Relaxed surfaces of AlSiK (P4/nmm)

Miller indices refer to the conventional cell with roughly a = 4.2 Å, c = 8.0 Å. A slab's termination, or an adsorbate's site, needn't be the most stable one. Unless it was free, the lattice is the bulk crystal's, which may come from another functional.

A (001) slab (4 Al, 4 K and 4 Si atoms), relaxed in r2SCAN:
12
Lattice="4.2482 0 0 0 4.2482 0 0 0 29.5933" pbc="T T F"
K 3.186 3.186 7.731
Si 1.062 1.062 9.185
Al 3.186 1.062 10.655
Al 1.062 3.186 10.655
Si 3.186 3.186 12.131
K 1.062 1.062 13.541
K 3.186 3.186 16.052
Si 1.062 1.062 17.462
Al 3.186 1.062 18.938
Al 1.062 3.186 18.938
Si 3.186 3.186 20.409
K 1.062 1.062 21.862
